Relaxed structures: P63mc PbI2(0001) [4H polytype] on I-42d CuBSe2(103)

8 cells of PbI2(0001) on 3 of CuBSe2(103), with [14-50] along [3-3-1]; the film is strained by +1.4% and −0.1% in the plane and −0.7% along its normal. The learned potential PET-MAD placed the film on the substrate, for up to three pairs of terminations. DFT then relaxed up to 6 Å on each side of the interface, with the rest of the substrate held and the rest of the film rigid, and the same atoms of each slab alone.

The interface (42 B, 42 Cu, 64 I, 32 Pb and 84 Se atoms), relaxed in r2SCAN+rVV10:
264
Lattice="-7.91 -9.2637 0 7.91 -9.2637 0 0 0 60.48" pbc="T T F"
Se 1.361 -15.163 6.936
Se -1.276 -5.899 6.936
Se 3.998 -5.899 6.936
Se -6.845 -9.072 7.788
Se -1.572 -9.072 7.788
Se 3.702 -9.072 7.788
B 0.46 -16.424 8.003
B -2.176 -7.16 8.003
B 3.097 -7.16 8.003
Se -1.301 -12.248 8.706
Se 3.973 -12.248 8.706
Se 1.336 -2.985 8.706
Cu -2.738 -14.219 8.778
Cu 2.536 -14.219 8.778
Cu -0.101 -4.955 8.778
B -2.366 -10.569 8.851
B 2.908 -10.569 8.851
B 0.271 -1.305 8.851
Se -1.043 -15.976 9.29
Se -3.68 -6.712 9.29
Se 1.593 -6.712 9.29
Cu -5.312 -8.424 9.569
Cu -0.039 -8.424 9.569
Cu 5.235 -8.424 9.569
Se -4.041 -10.412 9.853
Se 1.232 -10.412 9.853
Se 6.506 -10.412 9.853
B -5.273 -12.085 10.326
B 0 -12.085 10.326
B 5.273 -12.085 10.326
Se 1.117 -13.775 10.648
Se -1.52 -4.511 10.648
Se 3.754 -4.511 10.648
B -0.019 -15.501 11.015
B -2.655 -6.237 11.015
B 2.618 -6.237 11.015
Se -6.598 -7.783 11.465
Se -1.325 -7.783 11.465
Se 3.949 -7.783 11.465
Cu -2.626 -9.766 11.655
Cu 2.647 -9.766 11.655
Cu 0.011 -0.502 11.655
Se -1.074 -11.529 12.035
Se 4.199 -11.529 12.035
Se 1.562 -2.265 12.035
Cu -2.645 -13.258 12.383
Cu 2.628 -13.258 12.383
Cu -0.009 -3.995 12.383
Se -1.318 -15.211 12.585
Se -3.955 -5.947 12.585
Se 1.318 -5.947 12.585
B -5.273 -7.492 13.055
B 0 -7.492 13.055
B 5.273 -7.492 13.055
Se -4.198 -9.246 13.398
Se 1.075 -9.246 13.398
Se 6.348 -9.246 13.398
B -5.273 -10.999 13.741
B 0 -10.999 13.741
B 5.273 -10.999 13.741
Se -3.955 -12.544 14.211
Se 1.318 -12.544 14.211
Se -1.318 -3.28 14.211
Cu 0 -14.505 14.427
Cu -2.637 -5.241 14.427
Cu 2.637 -5.241 14.427
Se 1.562 -16.258 14.77
Se -1.075 -6.994 14.77
Se 4.198 -6.994 14.77
Cu 0 -18.011 15.113
Cu -2.637 -8.747 15.113
Cu 2.637 -8.747 15.113
Se -6.592 -10.708 15.33
Se -1.318 -10.708 15.33
Se 3.955 -10.708 15.33
B -2.637 -12.254 15.799
B 2.637 -12.254 15.799
B 0 -2.99 15.799
Se -1.562 -14.007 16.142
Se 3.712 -14.007 16.142
Se 1.075 -4.743 16.142
B -5.273 -6.496 16.486
B 0 -6.496 16.486
B 5.273 -6.496 16.486
Se -3.955 -8.041 16.955
Se 1.318 -8.041 16.955
Se 6.592 -8.041 16.955
Cu -5.273 -10.002 17.172
Cu 0 -10.002 17.172
Cu 5.273 -10.002 17.172
Se -3.712 -11.755 17.515
Se 1.562 -11.755 17.515
Se -1.075 -2.491 17.515
Cu 0 -13.508 17.858
Cu -2.637 -4.245 17.858
Cu 2.637 -4.245 17.858
Se 1.318 -15.469 18.074
Se -1.318 -6.205 18.074
Se 3.955 -6.205 18.074
B 0 -17.014 18.544
B -2.637 -7.751 18.544
B 2.637 -7.751 18.544
Se -6.835 -9.504 18.887
Se -1.562 -9.504 18.887
Se 3.712 -9.504 18.887
B -2.637 -11.257 19.23
B 2.637 -11.257 19.23
B 0 -1.993 19.23
Se -1.318 -12.802 19.7
Se 3.955 -12.802 19.7
Se 1.318 -3.539 19.7
Cu -2.637 -14.763 19.916
Cu 2.637 -14.763 19.916
Cu 0 -5.499 19.916
Se -1.075 -16.516 20.259
Se -3.712 -7.252 20.259
Se 1.562 -7.252 20.259
Cu -5.251 -9.017 20.579
Cu 0.005 -9.005 20.595
Cu 5.289 -9.014 20.58
Se -3.95 -10.975 20.838
Se 1.327 -10.963 20.841
Se -1.316 -1.707 20.832
B -0.007 -12.518 21.266
B -2.652 -3.26 21.275
B 2.624 -3.266 21.272
Se 1.103 -14.245 21.643
Se 3.725 -4.996 21.636
Se -1.548 -4.989 21.656
B 0.013 -16 21.965
B -2.659 -6.73 21.994
B 2.631 -6.738 21.987
Se -6.578 -8.299 22.396
Se -1.329 -8.286 22.42
Se 3.985 -8.293 22.412
Cu -2.635 -10.249 22.704
Cu 2.666 -10.241 22.719
Cu 0.045 -1.004 22.663
Se -1.061 -12.03 23.009
Se 4.217 -12.03 23.028
Se 1.594 -2.766 23.022
Cu -2.758 -13.797 23.502
Se -1.278 -15.7 23.559
Cu 2.461 -13.763 23.569
Se -3.978 -6.433 23.601
Se 1.325 -6.44 23.604
Cu -0.164 -4.507 23.57
B -5.351 -8 24.035
B -0.081 -7.98 24.039
B 5.307 -7.992 24
B -4.837 -11.599 24.318
B 0.4 -11.636 24.328
B 5.694 -11.625 24.335
Se 1.05 -9.761 24.415
Se 6.439 -9.78 24.417
Se -4.164 -9.726 24.455
Cu 0.481 -15.009 25.028
Cu 3.182 -5.809 25.004
Cu -2.183 -5.809 25.052
Se -3.927 -12.892 25.405
Se 1.289 -12.87 25.494
Cu 2.814 -8.904 25.541
Se -1.364 -3.645 25.49
Se -6.16 -7.545 25.827
Se 4.581 -7.529 25.827
Se -0.798 -7.527 25.868
Cu 0.069 -18.381 26.049
Cu -2.781 -8.67 26.036
I -3.754 -8.214 28.528
I -0.072 -0.958 28.469
I 3.892 -12.552 28.621
I -0.194 -14.956 28.652
I -0.004 -10.441 28.725
I 0.143 -5.637 28.883
I -4.049 -12.867 28.993
I 3.685 -7.952 29.118
Pb 2.614 -14.986 30.328
Pb -5.306 -10.342 30.508
Pb -1.258 -8.077 30.524
Pb -1.39 -3.342 30.478
Pb -1.338 -12.697 30.646
Pb 6.546 -8.003 30.591
Pb 2.565 -10.431 30.722
Pb 2.53 -5.689 31.032
I -6.534 -7.968 32.329
I -2.686 -5.673 32.265
I 1.392 -12.934 32.426
I -2.726 -10.303 32.405
I 5.276 -10.343 32.467
I 1.163 -3.139 32.507
I -2.514 -15.029 32.578
I 1.197 -8.199 32.628
I -0.007 -14.989 35.779
I -3.962 -12.673 35.779
I 3.948 -12.673 35.779
I -0.007 -10.357 35.779
I -3.962 -8.041 35.779
I 3.948 -8.041 35.779
I -0.007 -5.726 35.779
I -0.007 -1.094 35.779
Pb -2.656 -14.987 37.643
Pb 1.299 -12.671 37.643
Pb -2.656 -10.356 37.643
Pb 5.254 -10.356 37.643
Pb -6.611 -8.04 37.643
Pb 1.299 -8.04 37.643
Pb -2.656 -5.724 37.643
Pb 1.299 -3.408 37.643
I 2.613 -14.99 39.507
I -1.342 -12.674 39.507
I -5.297 -10.358 39.507
I 2.613 -10.358 39.507
I -1.342 -8.042 39.507
I 6.568 -8.042 39.507
I 2.613 -5.726 39.507
I -1.342 -3.41 39.507
I -0.031 -14.97 42.801
I -3.986 -12.654 42.801
I 3.924 -12.654 42.801
I -0.031 -10.338 42.801
I -3.986 -8.022 42.801
I 3.924 -8.022 42.801
I -0.031 -5.706 42.801
I -0.031 -1.074 42.801
Pb 2.616 -14.97 44.665
Pb -1.339 -12.654 44.665
Pb -5.294 -10.338 44.665
Pb 2.616 -10.338 44.665
Pb -1.339 -8.022 44.665
Pb 6.571 -8.022 44.665
Pb 2.616 -5.707 44.665
Pb -1.339 -3.391 44.665
I -2.653 -14.97 46.526
I 1.302 -12.654 46.526
I -2.653 -10.338 46.526
I 5.257 -10.338 46.526
I -6.608 -8.022 46.526
I 1.302 -8.022 46.526
I -2.653 -5.706 46.526
I 1.302 -3.39 46.526
I 0.012 -14.962 49.815
I -3.943 -12.646 49.815
I 3.967 -12.646 49.815
I 0.012 -10.331 49.815
I -3.943 -8.015 49.815
I 3.967 -8.015 49.815
I 0.012 -5.699 49.815
I 0.012 -1.067 49.815
Pb -2.639 -14.968 51.676
Pb 1.316 -12.652 51.676
Pb -2.639 -10.336 51.676
Pb 5.271 -10.336 51.676
Pb -6.594 -8.02 51.676
Pb 1.316 -8.02 51.676
Pb -2.639 -5.704 51.676
Pb 1.316 -3.388 51.676
I 2.623 -14.977 53.544
I -1.332 -12.662 53.544
I -5.287 -10.346 53.544
I 2.623 -10.346 53.544
I -1.332 -8.03 53.544
I 6.578 -8.03 53.544
I 2.623 -5.714 53.544
I -1.332 -3.398 53.544

The strained slab of P63mc PbI2(0001) [4H polytype] alone (64 I and 32 Pb atoms), relaxed in r2SCAN+rVV10:
96
Lattice="-7.91 -9.2637 0 7.91 -9.2637 0 0 0 38.4" pbc="T T F"
I -0.097 -14.986 6.797
I -4.049 -12.673 6.796
I 3.858 -12.671 6.8
I -0.096 -10.354 6.797
I -4.049 -8.044 6.8
I 3.859 -8.039 6.798
I -0.096 -5.725 6.795
I -0.095 -1.092 6.798
Pb 2.558 -14.988 8.669
Pb -1.398 -12.667 8.668
Pb -5.355 -10.353 8.668
Pb 2.553 -10.352 8.667
Pb -1.4 -8.035 8.667
Pb 6.513 -8.037 8.668
Pb 2.554 -5.721 8.666
Pb -1.402 -3.406 8.668
I -2.697 -14.987 10.529
I 1.255 -12.669 10.528
I -2.702 -10.353 10.526
I 5.207 -10.354 10.53
I -6.653 -8.036 10.529
I 1.254 -8.039 10.527
I -2.7 -5.724 10.535
I 1.253 -3.409 10.529
I -0.015 -14.981 13.841
I -3.97 -12.665 13.841
I 3.94 -12.665 13.841
I -0.015 -10.349 13.841
I -3.97 -8.033 13.841
I 3.94 -8.033 13.841
I -0.015 -5.718 13.841
I -0.015 -1.086 13.841
Pb -2.664 -14.979 15.705
Pb 1.291 -12.663 15.705
Pb -2.664 -10.348 15.705
Pb 5.246 -10.348 15.705
Pb -6.619 -8.032 15.705
Pb 1.291 -8.032 15.705
Pb -2.664 -5.716 15.705
Pb 1.291 -3.4 15.705
I 2.605 -14.982 17.569
I -1.35 -12.666 17.569
I -5.305 -10.35 17.569
I 2.605 -10.35 17.569
I -1.35 -8.034 17.569
I 6.56 -8.034 17.569
I 2.605 -5.718 17.569
I -1.35 -3.402 17.569
I -0.039 -14.961 20.863
I -3.994 -12.646 20.863
I 3.916 -12.646 20.863
I -0.039 -10.33 20.863
I -3.994 -8.014 20.863
I 3.916 -8.014 20.863
I -0.039 -5.698 20.863
I -0.039 -1.066 20.863
Pb 2.609 -14.962 22.727
Pb -1.346 -12.646 22.727
Pb -5.301 -10.33 22.727
Pb 2.608 -10.33 22.727
Pb -1.347 -8.014 22.727
Pb 6.564 -8.014 22.727
Pb 2.608 -5.698 22.727
Pb -1.347 -3.382 22.727
I -2.661 -14.961 24.588
I 1.294 -12.646 24.588
I -2.661 -10.33 24.588
I 5.249 -10.33 24.588
I -6.616 -8.014 24.588
I 1.294 -8.014 24.588
I -2.661 -5.698 24.588
I 1.294 -3.382 24.588
I 0.005 -14.954 27.877
I -3.95 -12.638 27.877
I 3.959 -12.638 27.877
I 0.004 -10.322 27.877
I -3.95 -8.007 27.877
I 3.96 -8.007 27.877
I 0.005 -5.691 27.877
I 0.004 -1.059 27.877
Pb -2.646 -14.96 29.738
Pb 1.309 -12.644 29.738
Pb -2.646 -10.328 29.738
Pb 5.264 -10.328 29.738
Pb -6.601 -8.012 29.738
Pb 1.309 -8.012 29.738
Pb -2.646 -5.696 29.738
Pb 1.309 -3.38 29.738
I 2.615 -14.969 31.605
I -1.34 -12.653 31.605
I -5.295 -10.338 31.605
I 2.615 -10.338 31.605
I -1.339 -8.022 31.605
I 6.571 -8.022 31.605
I 2.615 -5.706 31.605
I -1.339 -3.39 31.605

The interface (42 B, 42 Cu, 64 I, 32 Pb and 84 Se atoms), relaxed in r2SCAN+rVV10:
264
Lattice="-7.91 -9.2637 0 7.91 -9.2637 0 0 0 60.48" pbc="T T F"
Se -0.76 -15.984 6.892
Se -3.397 -6.72 6.892
Se 1.876 -6.72 6.892
Cu -2.474 -14.579 7.229
Cu 2.8 -14.579 7.229
Cu 0.163 -5.315 7.229
Se -3.998 -10.599 7.306
Se 1.275 -10.599 7.306
Se 6.548 -10.599 7.306
Cu -4.761 -8.425 7.77
Cu 0.512 -8.425 7.77
Cu 5.785 -8.425 7.77
Se 1.081 -13.722 8.424
B -4.885 -11.852 8.444
B 0.388 -11.852 8.444
B 5.661 -11.852 8.444
Se -1.556 -4.459 8.424
Se 3.717 -4.459 8.424
B -0.033 -15.554 8.735
B -2.67 -6.29 8.735
B 2.603 -6.29 8.735
Cu -2.808 -9.759 9.242
Cu 2.465 -9.759 9.242
Se -6.578 -7.835 9.2
Se -1.305 -7.835 9.2
Se 3.968 -7.835 9.2
Cu -0.172 -0.495 9.242
Se -1.068 -11.474 9.783
Se 4.206 -11.474 9.783
Se 1.569 -2.21 9.783
Cu -2.579 -13.276 10.126
Cu 2.695 -13.276 10.126
Cu 0.058 -4.013 10.126
Se -1.301 -15.252 10.368
Se -3.937 -5.988 10.368
Se 1.336 -5.989 10.368
B -5.284 -7.531 10.812
B -0.011 -7.531 10.812
B 5.262 -7.531 10.812
Se -4.177 -9.264 11.153
Se 1.096 -9.264 11.153
Se 6.369 -9.264 11.153
B -5.278 -10.992 11.52
B -0.004 -10.992 11.52
B 5.269 -10.992 11.52
Se -3.948 -12.551 11.96
Se 1.325 -12.551 11.96
Se -1.311 -3.287 11.96
Cu 0 -14.505 12.185
Cu -2.637 -5.241 12.185
Cu 2.637 -5.241 12.185
Se 1.562 -16.258 12.528
Se -1.075 -6.994 12.528
Se 4.198 -6.994 12.528
Cu 0 -18.011 12.871
Cu -2.637 -8.747 12.871
Cu 2.637 -8.747 12.871
Se -6.592 -10.708 13.088
Se -1.318 -10.708 13.088
Se 3.955 -10.708 13.088
B -2.637 -12.254 13.557
B 2.637 -12.254 13.557
B 0 -2.99 13.557
Se -1.562 -14.007 13.9
Se 3.712 -14.007 13.9
Se 1.075 -4.743 13.9
B -5.273 -6.496 14.244
B 0 -6.496 14.244
B 5.273 -6.496 14.244
Se -3.955 -8.041 14.713
Se 1.318 -8.041 14.713
Se 6.592 -8.041 14.713
Cu -5.273 -10.002 14.93
Cu 0 -10.002 14.93
Cu 5.273 -10.002 14.93
Se -3.712 -11.755 15.273
Se 1.562 -11.755 15.273
Se -1.075 -2.491 15.273
Cu 0 -13.508 15.616
Cu -2.637 -4.245 15.616
Cu 2.637 -4.245 15.616
Se 1.318 -15.469 15.832
Se -1.318 -6.205 15.832
Se 3.955 -6.205 15.832
B 0 -17.014 16.302
B -2.637 -7.751 16.302
B 2.637 -7.751 16.302
Se -6.835 -9.504 16.645
Se -1.562 -9.504 16.645
Se 3.712 -9.504 16.645
B -2.637 -11.257 16.988
B 2.637 -11.257 16.988
B 0 -1.993 16.988
Se -1.318 -12.802 17.458
Se 3.955 -12.802 17.458
Se 1.318 -3.539 17.458
Cu -2.637 -14.763 17.674
Cu 2.637 -14.763 17.674
Cu 0 -5.499 17.674
Se -1.075 -16.516 18.017
Se -3.712 -7.252 18.017
Se 1.562 -7.252 18.017
Cu -5.273 -9.005 18.361
Cu 0 -9.005 18.361
Cu 5.273 -9.005 18.361
Se -3.955 -10.966 18.577
Se 1.318 -10.966 18.577
Se -1.318 -1.703 18.577
B 0 -12.512 19.047
B -2.637 -3.248 19.047
B 2.637 -3.248 19.047
Se 1.075 -14.265 19.39
Se -1.562 -5.001 19.39
Se 3.712 -5.001 19.39
B 0 -16.018 19.733
B -2.637 -6.754 19.733
B 2.637 -6.754 19.733
Se -6.606 -8.314 20.168
Se -1.339 -8.316 20.161
Se 3.945 -8.312 20.166
Cu -2.659 -10.26 20.418
Cu 2.634 -10.262 20.406
Cu -0.013 -0.996 20.412
Se -1.092 -12.005 20.754
Se 4.196 -12.003 20.759
Se 1.55 -2.738 20.758
Cu -2.656 -13.759 21.163
Cu 2.622 -13.756 21.162
Cu -0.009 -4.5 21.154
Se -1.331 -15.742 21.323
Se -3.977 -6.481 21.325
Se 1.299 -6.486 21.324
B -0.05 -8.034 21.745
B 5.242 -8.028 21.748
B -5.316 -8.033 21.757
Se -4.184 -9.754 22.144
Se 1.081 -9.754 22.105
Se 6.376 -9.751 22.139
B -0.024 -11.437 22.448
B -5.293 -11.446 22.46
B 5.274 -11.447 22.453
Se -4.072 -13.121 22.946
Se 1.207 -13.108 22.941
Se -1.417 -3.863 22.941
Cu -0.08 -15.1 23.262
Cu -2.746 -5.828 23.274
Cu 2.53 -5.843 23.274
Se -6.325 -7.547 23.486
Se -1.071 -7.54 23.466
Se 4.232 -7.532 23.468
B -2.379 -12.964 23.913
B 2.896 -12.963 23.916
Cu 2.627 -9.368 23.895
B 0.263 -3.722 23.94
Cu -2.72 -9.341 24.005
Cu -0.071 -0.092 24.006
Se -1.299 -11.288 24.091
Se 3.999 -11.301 24.094
Se 1.343 -2.043 24.11
B -4.789 -7.081 24.74
B 0.481 -7.115 24.702
B 5.762 -7.08 24.732
Se -1.598 -14.424 25.024
Se -4.255 -5.159 25.044
Se 1.022 -5.198 25.053
Se 1.404 -8.417 25.69
Se -3.868 -8.319 25.819
Se 6.671 -8.326 25.806
I 1.309 -12.333 28.726
I -6.585 -7.721 28.725
I -2.739 -14.669 28.795
I -2.55 -10.062 28.812
I 5.169 -10.126 28.772
I -2.602 -5.484 28.771
I 1.319 -3.143 28.764
I 1.29 -7.646 29.07
Pb 2.603 -14.692 30.587
Pb -1.328 -12.377 30.645
Pb -5.288 -10.037 30.583
Pb 6.559 -7.76 30.554
Pb -1.358 -3.13 30.616
Pb 2.61 -10.082 30.726
Pb -1.374 -7.732 30.778
Pb 2.622 -5.361 30.806
I -0.033 -0.784 32.435
I -0.036 -14.755 32.456
I 3.928 -12.422 32.515
I -3.943 -12.245 32.546
I 3.979 -7.753 32.529
I -4.109 -7.726 32.518
I -0.057 -10.101 32.564
I -0.084 -5.372 32.586
I 1.24 -16.994 35.816
I -2.715 -14.678 35.816
I 1.24 -12.362 35.816
I -2.715 -10.046 35.816
I 5.195 -10.046 35.816
I 1.24 -7.731 35.816
I -2.715 -5.415 35.816
I 1.24 -3.099 35.816
Pb -0.066 -14.677 37.68
Pb -4.021 -12.361 37.68
Pb 3.889 -12.361 37.68
Pb -0.066 -10.045 37.68
Pb -4.021 -7.729 37.68
Pb 3.889 -7.729 37.68
Pb -0.066 -5.413 37.68
Pb -0.066 -0.781 37.68
I 2.575 -14.679 39.545
I -1.38 -12.363 39.545
I -5.335 -10.047 39.545
I 2.575 -10.047 39.545
I -1.38 -7.731 39.545
I 6.53 -7.731 39.545
I 2.575 -5.415 39.545
I -1.38 -3.099 39.545
I 1.264 -16.974 42.838
I -2.691 -14.659 42.838
I 1.264 -12.343 42.838
I -2.691 -10.027 42.838
I 5.219 -10.027 42.838
I 1.264 -7.711 42.838
I -2.691 -5.395 42.838
I 1.264 -3.079 42.838
Pb 2.572 -14.659 44.703
Pb -1.383 -12.343 44.703
Pb -5.338 -10.027 44.703
Pb 2.572 -10.027 44.703
Pb -1.383 -7.712 44.703
Pb 6.527 -7.712 44.703
Pb 2.572 -5.396 44.703
Pb -1.383 -3.08 44.703
I -0.069 -14.659 46.564
I -4.024 -12.343 46.564
I 3.886 -12.343 46.564
I -0.069 -10.027 46.564
I -4.024 -7.711 46.564
I 3.886 -7.711 46.564
I -0.069 -5.395 46.564
I -0.069 -0.763 46.564
I 1.221 -16.967 49.852
I -2.734 -14.651 49.852
I 1.221 -12.335 49.852
I -2.734 -10.02 49.852
I 5.176 -10.02 49.852
I 1.221 -7.704 49.852
I -2.734 -5.388 49.852
I 1.221 -3.072 49.852
Pb -0.083 -14.657 51.714
Pb -4.038 -12.341 51.714
Pb 3.872 -12.341 51.714
Pb -0.083 -10.025 51.714
Pb -4.038 -7.709 51.714
Pb 3.872 -7.709 51.714
Pb -0.083 -5.394 51.714
Pb -0.083 -0.762 51.714
I 2.565 -14.667 53.581
I -1.39 -12.351 53.581
I -5.345 -10.035 53.581
I 2.565 -10.035 53.581
I -1.39 -7.719 53.581
I 6.52 -7.719 53.581
I 2.565 -5.403 53.581
I -1.39 -3.087 53.581
